Relaxed crystal structures

Nb18Ga11Sn (C2), relaxed in r2SCAN:
{"group": "C2", "cell": {"a": 12.092, "b": 9.81, "c": 10.43, "beta": 124.48}, "sites": [["Nb", "2a", 0, 0, 0], ["Nb", "2a", 0, 0.3525, 0], ["Nb", "4c", 0.0585, 0.6769, 0.883], ["Nb", "4c", 0.0833, 0.9254, 0.3323], ["Nb", "4c", 0.0849, 0.4295, 0.3292], ["Nb", "4c", 0.11, 0.1699, 0.7874], ["Nb", "4c", 0.169, 0.8497, 0.6686], ["Nb", "4c", 0.1716, 0.5077, 0.6707], ["Nb", "4c", 0.2287, 0.1696, 0.55], ["Nb", "4c", 0.2499, 0.9262, 0.0005], ["Ga", "2b", 0, 0.0411, 0.5], ["Ga", "4c", 0.0402, 0.6768, 0.4151], ["Ga", "4c", 0.1222, 0.1771, 0.249], ["Ga", "4c", 0.1662, 0.5508, 0.1642], ["Ga", "4c", 0.1675, 0.8017, 0.1675], ["Ga", "4c", 0.2076, 0.1773, 0.0822], ["Sn", "2b", 0, 0.3029, 0.5]]}

MgNb18Ga11 (C2), relaxed in r2SCAN:
{"group": "C2", "cell": {"a": 12.072, "b": 9.8, "c": 10.434, "beta": 124.89}, "sites": [["Mg", "2a", 0, 0, 0], ["Nb", "2b", 0, 0.0505, 0.5], ["Nb", "2b", 0, 0.6962, 0.5], ["Nb", "4c", 0.058, 0.3783, 0.3835], ["Nb", "4c", 0.0834, 0.6243, 0.8332], ["Nb", "4c", 0.0847, 0.1279, 0.8307], ["Nb", "4c", 0.1093, 0.868, 0.2878], ["Nb", "4c", 0.1683, 0.2056, 0.1678], ["Nb", "4c", 0.1676, 0.5499, 0.1669], ["Nb", "4c", 0.2282, 0.8684, 0.0489], ["Nb", "4c", 0.2499, 0.6253, 0.5001], ["Ga", "2a", 0, 0.748, 0], ["Ga", "4c", 0.0402, 0.3754, 0.915], ["Ga", "4c", 0.1231, 0.8757, 0.7492], ["Ga", "4c", 0.1654, 0.2498, 0.6641], ["Ga", "4c", 0.1733, 0.5004, 0.6731], ["Ga", "4c", 0.2086, 0.8754, 0.5837]]}

Nb18VGa11 (C2), relaxed in r2SCAN:
{"group": "C2", "cell": {"a": 12.029, "b": 9.811, "c": 10.386, "beta": 124.64}, "sites": [["Nb", "2a", 0, 0, 0], ["Nb", "2a", 0, 0.3507, 0], ["Nb", "4c", 0.0589, 0.6776, 0.8829], ["Nb", "4c", 0.0825, 0.9259, 0.3323], ["Nb", "4c", 0.084, 0.4282, 0.3337], ["Nb", "4c", 0.1069, 0.1757, 0.779], ["Nb", "4c", 0.1652, 0.5007, 0.6666], ["Nb", "4c", 0.1667, 0.8528, 0.6674], ["Nb", "4c", 0.222, 0.176, 0.5483], ["Nb", "4c", 0.2497, 0.9265, 0.9985], ["V", "2b", 0, 0.3064, 0.5], ["Ga", "2b", 0, 0.0504, 0.5], ["Ga", "4c", 0.0429, 0.6782, 0.4168], ["Ga", "4c", 0.1244, 0.1763, 0.2494], ["Ga", "4c", 0.1653, 0.5511, 0.1657], ["Ga", "4c", 0.168, 0.8023, 0.168], ["Ga", "4c", 0.2073, 0.1756, 0.0807]]}

Nb18VGa11 (C2), relaxed in PBEsol:
{"group": "C2", "cell": {"a": 11.946, "b": 9.749, "c": 10.317, "beta": 124.74}, "sites": [["Nb", "2a", 0, 0, 0], ["Nb", "2a", 0, 0.3505, 0], ["Nb", "4c", 0.0589, 0.6778, 0.8829], ["Nb", "4c", 0.0826, 0.9256, 0.3323], ["Nb", "4c", 0.0842, 0.428, 0.3342], ["Nb", "4c", 0.1071, 0.1756, 0.7787], ["Nb", "4c", 0.1648, 0.5004, 0.6666], ["Nb", "4c", 0.1668, 0.8526, 0.6675], ["Nb", "4c", 0.2218, 0.1758, 0.5487], ["Nb", "4c", 0.2497, 0.9264, 0.9987], ["V", "2b", 0, 0.3059, 0.5], ["Ga", "2b", 0, 0.0497, 0.5], ["Ga", "4c", 0.0434, 0.6782, 0.4169], ["Ga", "4c", 0.1244, 0.1761, 0.2498], ["Ga", "4c", 0.1651, 0.5507, 0.1655], ["Ga", "4c", 0.1678, 0.8025, 0.1677], ["Ga", "4c", 0.2073, 0.1755, 0.0803]]}

Nb18Ga11Bi (C2), relaxed in r2SCAN:
{"group": "C2", "cell": {"a": 12.115, "b": 9.824, "c": 10.44, "beta": 124.26}, "sites": [["Nb", "2a", 0, 0, 0], ["Nb", "2a", 0, 0.3529, 0], ["Nb", "4c", 0.0587, 0.6765, 0.8831], ["Nb", "4c", 0.0832, 0.9251, 0.3316], ["Nb", "4c", 0.0855, 0.4308, 0.3273], ["Nb", "4c", 0.1109, 0.167, 0.7883], ["Nb", "4c", 0.1705, 0.8483, 0.6699], ["Nb", "4c", 0.1739, 0.5102, 0.673], ["Nb", "4c", 0.2298, 0.1665, 0.5507], ["Nb", "4c", 0.2495, 0.9263, 0.0004], ["Ga", "2b", 0, 0.0347, 0.5], ["Ga", "4c", 0.0399, 0.6772, 0.4148], ["Ga", "4c", 0.121, 0.1773, 0.2485], ["Ga", "4c", 0.166, 0.5505, 0.1631], ["Ga", "4c", 0.1665, 0.8015, 0.1664], ["Ga", "4c", 0.207, 0.1778, 0.0812], ["Bi", "2b", 0, 0.3043, 0.5]]}

LiNb18Ga11 (C2), relaxed in r2SCAN:
{"group": "C2", "cell": {"a": 12.028, "b": 9.746, "c": 10.392, "beta": 124.77}, "sites": [["Li", "2a", 0, 0, 0], ["Nb", "2b", 0, 0.0525, 0.5], ["Nb", "2b", 0, 0.7001, 0.5], ["Nb", "4c", 0.058, 0.3799, 0.3831], ["Nb", "4c", 0.0833, 0.6277, 0.8337], ["Nb", "4c", 0.0835, 0.1284, 0.8342], ["Nb", "4c", 0.108, 0.8753, 0.2861], ["Nb", "4c", 0.1637, 0.202, 0.1638], ["Nb", "4c", 0.1655, 0.5549, 0.165], ["Nb", "4c", 0.2264, 0.876, 0.0491], ["Nb", "4c", 0.2497, 0.6282, 0.4996], ["Ga", "2a", 0, 0.7604, 0], ["Ga", "4c", 0.0412, 0.3781, 0.9158], ["Ga", "4c", 0.1257, 0.8778, 0.7508], ["Ga", "4c", 0.1658, 0.2522, 0.6659], ["Ga", "4c", 0.1717, 0.5033, 0.6714], ["Ga", "4c", 0.2098, 0.8774, 0.5853]]}

Nb18CrGa11 (C2), relaxed in r2SCAN:
{"group": "C2", "cell": {"a": 12.032, "b": 9.788, "c": 10.383, "beta": 124.56}, "sites": [["Nb", "2a", 0, 0, 0], ["Nb", "2a", 0, 0.3511, 0], ["Nb", "4c", 0.0591, 0.6782, 0.8828], ["Nb", "4c", 0.0833, 0.4272, 0.3341], ["Nb", "4c", 0.0828, 0.9262, 0.3327], ["Nb", "4c", 0.1081, 0.1754, 0.7814], ["Nb", "4c", 0.1656, 0.5006, 0.6665], ["Nb", "4c", 0.1665, 0.8542, 0.6669], ["Nb", "4c", 0.224, 0.176, 0.5493], ["Nb", "4c", 0.2497, 0.9268, 0.999], ["Cr", "2b", 0, 0.3083, 0.5], ["Ga", "2b", 0, 0.0539, 0.5], ["Ga", "4c", 0.0424, 0.6782, 0.4167], ["Ga", "4c", 0.1245, 0.1767, 0.25], ["Ga", "4c", 0.1651, 0.5513, 0.166], ["Ga", "4c", 0.1679, 0.8021, 0.1678], ["Ga", "4c", 0.2077, 0.1763, 0.0819]]}

Nb18Ga11Sb (C2), relaxed in r2SCAN:
{"group": "C2", "cell": {"a": 12.083, "b": 9.803, "c": 10.412, "beta": 124.24}, "sites": [["Nb", "2a", 0, 0, 0], ["Nb", "2a", 0, 0.352, 0], ["Nb", "4c", 0.0587, 0.6756, 0.883], ["Nb", "4c", 0.0832, 0.925, 0.3321], ["Nb", "4c", 0.0849, 0.4288, 0.3294], ["Nb", "4c", 0.11, 0.1702, 0.7862], ["Nb", "4c", 0.1694, 0.8486, 0.6692], ["Nb", "4c", 0.1716, 0.5065, 0.6711], ["Nb", "4c", 0.2279, 0.1696, 0.5503], ["Nb", "4c", 0.2497, 0.9257, 0.0001], ["Ga", "2b", 0, 0.0379, 0.5], ["Ga", "4c", 0.0408, 0.6766, 0.4153], ["Ga", "4c", 0.1222, 0.1764, 0.2489], ["Ga", "4c", 0.1662, 0.55, 0.1643], ["Ga", "4c", 0.1658, 0.8011, 0.1657], ["Ga", "4c", 0.2073, 0.1766, 0.0813], ["Sb", "2b", 0, 0.3028, 0.5]]}

Nb18CrGa11 (C2), relaxed in PBEsol:
{"group": "C2", "cell": {"a": 11.93, "b": 9.736, "c": 10.3, "beta": 124.7}, "sites": [["Nb", "2a", 0, 0, 0], ["Nb", "2a", 0, 0.3494, 0], ["Nb", "4c", 0.059, 0.6751, 0.8822], ["Nb", "4c", 0.0829, 0.9242, 0.3327], ["Nb", "4c", 0.0837, 0.4255, 0.335], ["Nb", "4c", 0.1067, 0.1777, 0.7772], ["Nb", "4c", 0.1632, 0.4939, 0.665], ["Nb", "4c", 0.1661, 0.8528, 0.6668], ["Nb", "4c", 0.2202, 0.1783, 0.5494], ["Nb", "4c", 0.25, 0.425, 0.0011], ["Cr", "2b", 0, 0.3057, 0.5], ["Ga", "2b", 0, 0.0513, 0.5], ["Ga", "4c", 0.0444, 0.6765, 0.418], ["Ga", "4c", 0.1257, 0.1742, 0.251], ["Ga", "4c", 0.1646, 0.801, 0.1643], ["Ga", "4c", 0.1658, 0.5496, 0.1667], ["Ga", "4c", 0.2074, 0.174, 0.0807]]}
